Relaxed structures: Pm-3m LaCd(110) on Pmc21 ScAlN2(110) [wurtzite (10-10)]

3 cells of LaCd(110) on 2 of ScAlN2(110), with [1-11] along [1-10]; the film is strained by +3.2% and +0.3% in the plane and −1.7% along its normal. The learned potential PET-MAD placed the film on the substrate, for up to three pairs of terminations. DFT then relaxed up to 6 Å on each side of the interface, with the rest of the substrate held and the rest of the film rigid, and the same atoms of each slab alone.

The strained slab of Pm-3m LaCd(110) alone (15 Cd and 15 La atoms), relaxed in r2SCAN+rVV10:
30
Lattice="0 6.7844 0 -9.8678 0 0 0 0 24" pbc="T T F"
La -4.592 0.156 6.631
La -7.881 2.418 6.631
La -1.303 4.679 6.631
Cd -1.304 1.287 6.681
Cd -4.593 3.548 6.681
Cd -7.882 5.81 6.681
Cd -6.238 1.285 9.233
Cd -9.527 3.547 9.233
Cd -2.948 5.808 9.233
La -9.527 0.156 9.304
La -2.948 2.417 9.304
La -6.237 4.678 9.304
La -4.594 0.154 11.996
Cd -1.305 1.285 11.996
La -7.884 2.415 11.996
Cd -4.594 3.546 11.996
La -1.305 4.677 11.996
Cd -7.884 5.808 11.996
La -9.522 0.152 14.643
La -2.944 2.414 14.643
La -6.233 4.675 14.643
Cd -6.235 1.289 14.792
Cd -9.524 3.55 14.792
Cd -2.946 5.812 14.792
Cd -1.299 1.286 17.276
Cd -4.588 3.548 17.276
Cd -7.877 5.809 17.276
La -4.591 0.156 17.387
La -7.881 2.417 17.387
La -1.302 4.679 17.387
